Relaxed structures from a DFT study of these cases:
- interstitial Au in AuAl2 (Fm-3m)
- Au on Al's site in AuAl2 (Fm-3m)
- interstitial Al in AuAl2 (Fm-3m)
- Al on Au's site in AuAl2 (Fm-3m)
- Al vacancy in AuAl2 (Fm-3m)
- Au vacancy in AuAl2 (Fm-3m)

They can include metastable forms and reference structures, such as a clean host or a free molecule. Learned potentials proposed many of the starting structures, and made any amorphous part.

A periodic cell (Al65Au31), relaxed in r2SCAN:
96
Lattice="0 12.0242 0 0 0 12.0242 12.0242 0 0" pbc="T T T"
Au 0 0 0
Al 6.013 0 0
Au 3.005 3.007 0
Au 9.02 3.007 0
Au 0.001 6.013 0
Au 6.012 6.012 0
Au 3.006 9.018 0
Au 9.019 9.018 0
Al 1.492 1.504 1.504
Al 4.474 1.539 1.539
Al 7.552 1.539 1.539
Al 10.533 1.505 1.504
Al 1.503 4.51 1.504
Al 4.508 4.52 1.504
Al 7.517 4.52 1.504
Al 10.522 4.51 1.504
Al 1.503 7.515 1.504
Al 4.508 7.504 1.504
Al 7.517 7.504 1.504
Al 10.522 7.515 1.504
Al 1.492 10.52 1.504
Al 4.474 10.486 1.539
Al 7.551 10.486 1.539
Al 10.532 10.52 1.504
Au 3.005 0 3.007
Au 9.02 0 3.007
Au 0 3.007 3.007
Au 6.013 3.007 3.007
Au 3.005 6.012 3.007
Au 9.02 6.012 3.007
Au 0 9.017 3.007
Au 6.013 9.017 3.007
Al 1.503 1.504 4.51
Al 4.508 1.505 4.52
Al 7.517 1.504 4.52
Al 10.522 1.504 4.51
Al 1.505 4.508 4.508
Al 4.508 4.51 4.51
Al 7.517 4.51 4.51
Al 10.52 4.507 4.508
Al 1.505 7.516 4.508
Al 4.508 7.515 4.51
Al 7.517 7.515 4.51
Al 10.52 7.517 4.508
Al 1.503 10.52 4.51
Al 4.508 10.52 4.52
Al 7.517 10.52 4.52
Al 10.522 10.52 4.51
Au 0 0 6.012
Au 6.012 0 6.012
Au 3.005 3.007 6.012
Au 9.019 3.007 6.012
Au 0 6.012 6.012
Au 6.012 6.012 6.012
Au 3.005 9.017 6.012
Au 9.02 9.018 6.012
Al 1.503 1.504 7.514
Al 4.508 1.504 7.504
Al 7.516 1.504 7.504
Al 10.522 1.504 7.514
Al 1.505 4.508 7.517
Al 4.508 4.51 7.515
Al 7.517 4.51 7.515
Al 10.52 4.507 7.517
Al 1.505 7.517 7.517
Al 4.508 7.515 7.514
Al 7.517 7.515 7.514
Al 10.52 7.517 7.517
Al 1.503 10.52 7.514
Al 4.508 10.52 7.504
Al 7.517 10.52 7.504
Al 10.522 10.52 7.514
Au 3.005 0 9.017
Au 9.02 0 9.017
Au 0 3.007 9.017
Au 6.012 3.007 9.018
Au 3.005 6.012 9.017
Au 9.019 6.012 9.017
Au 0 9.017 9.017
Au 6.012 9.017 9.017
Al 1.492 1.504 10.52
Al 4.473 1.539 10.485
Al 7.552 1.54 10.485
Al 10.533 1.504 10.52
Al 1.503 4.51 10.52
Al 4.508 4.52 10.52
Al 7.517 4.52 10.52
Al 10.523 4.51 10.52
Al 1.503 7.515 10.52
Al 4.508 7.504 10.52
Al 7.516 7.504 10.52
Al 10.522 7.515 10.52
Al 1.492 10.52 10.52
Al 4.474 10.486 10.485
Al 7.551 10.486 10.485
Al 10.532 10.52 10.52

A periodic cell (Al63Au33), relaxed in r2SCAN:
96
Lattice="0 12.0242 0 0 0 12.0242 12.0242 0 0" pbc="T T T"
Au 12.013 0.005 0.004
Au 3.017 3.001 0.004
Au 6.017 6.001 0.004
Au 9.013 9.029 0.004
Al 1.503 1.503 1.502
Al 4.581 1.503 1.502
Au 7.514 1.503 1.502
Al 10.449 1.503 1.502
Al 7.515 4.437 1.502
Al 1.503 4.51 1.502
Al 4.485 4.533 1.499
Al 10.544 4.533 1.506
Al 1.503 7.515 1.502
Al 4.508 7.515 1.502
Al 7.515 7.515 1.502
Al 10.521 7.515 1.502
Al 1.503 10.521 1.502
Al 4.485 10.498 1.506
Al 10.544 10.497 1.499
Al 7.515 10.594 1.502
Au 3.017 0.005 3
Au 12.013 3.001 3
Au 2.995 6.023 3.009
Au 9.013 6.001 3
Au 0.011 9.007 3.009
Au 6.017 9.03 3
Au 5.914 3.104 3.103
Au 9.116 11.927 3.103
Al 7.515 1.503 4.436
Al 1.503 1.503 4.509
Al 4.485 1.5 4.532
Al 10.544 1.507 4.532
Al 1.493 4.508 4.507
Al 7.518 4.533 4.532
Al 10.523 4.511 4.511
Al 1.503 7.515 4.519
Al 4.51 7.525 4.507
Al 7.515 7.515 4.509
Al 10.519 7.505 4.507
Al 1.512 10.523 4.507
Al 4.506 10.519 4.511
Al 7.511 10.498 4.532
Al 4.459 4.559 4.558
Al 10.57 10.472 4.558
Au 6.017 0.005 6
Au 2.995 3.01 6.022
Au 9.013 3.001 6
Au -0.001 6.011 6.011
Au 6.008 6.023 6.022
Au 3.006 9.019 6.011
Au 9.021 9.007 6.022
Au 0.01 12.021 6.022
Al 1.503 1.503 7.514
Al 4.508 1.503 7.514
Al 7.515 1.503 7.514
Al 10.521 1.503 7.514
Al 1.503 4.519 7.514
Al 4.51 4.508 7.524
Al 7.515 4.51 7.514
Al 10.519 4.508 7.505
Al 1.503 7.515 7.514
Al 4.498 7.515 7.514
Al 7.515 7.515 7.514
Al 10.531 7.515 7.514
Al 1.503 10.511 7.514
Al 4.51 10.523 7.505
Al 7.515 10.521 7.514
Al 10.519 10.523 7.524
Au 9.013 0.005 9.029
Au 0.01 3.009 9.007
Au 6.017 3.001 9.028
Au 3.006 6.011 9.018
Au 9.021 6.023 9.007
Au -0.001 9.019 9.018
Au 6.008 9.007 9.006
Au 2.995 12.021 9.006
Al 1.503 1.503 10.52
Al 4.485 1.506 10.497
Al 10.544 1.499 10.497
Al 1.512 4.508 10.522
Al 4.506 4.511 10.518
Al 7.511 4.533 10.497
Al 10.57 4.558 10.471
Al 1.503 7.515 10.51
Al 4.51 7.505 10.522
Al 7.515 7.515 10.52
Al 10.519 7.525 10.522
Al 1.493 10.523 10.522
Al 4.459 10.472 10.471
Al 7.518 10.497 10.497
Al 10.523 10.519 10.518
Al 7.515 1.503 10.593
Au 9.115 3.103 11.926
Au 5.914 11.926 11.925
Au 0.01 6.023 12.02
Au 2.995 9.007 12.02
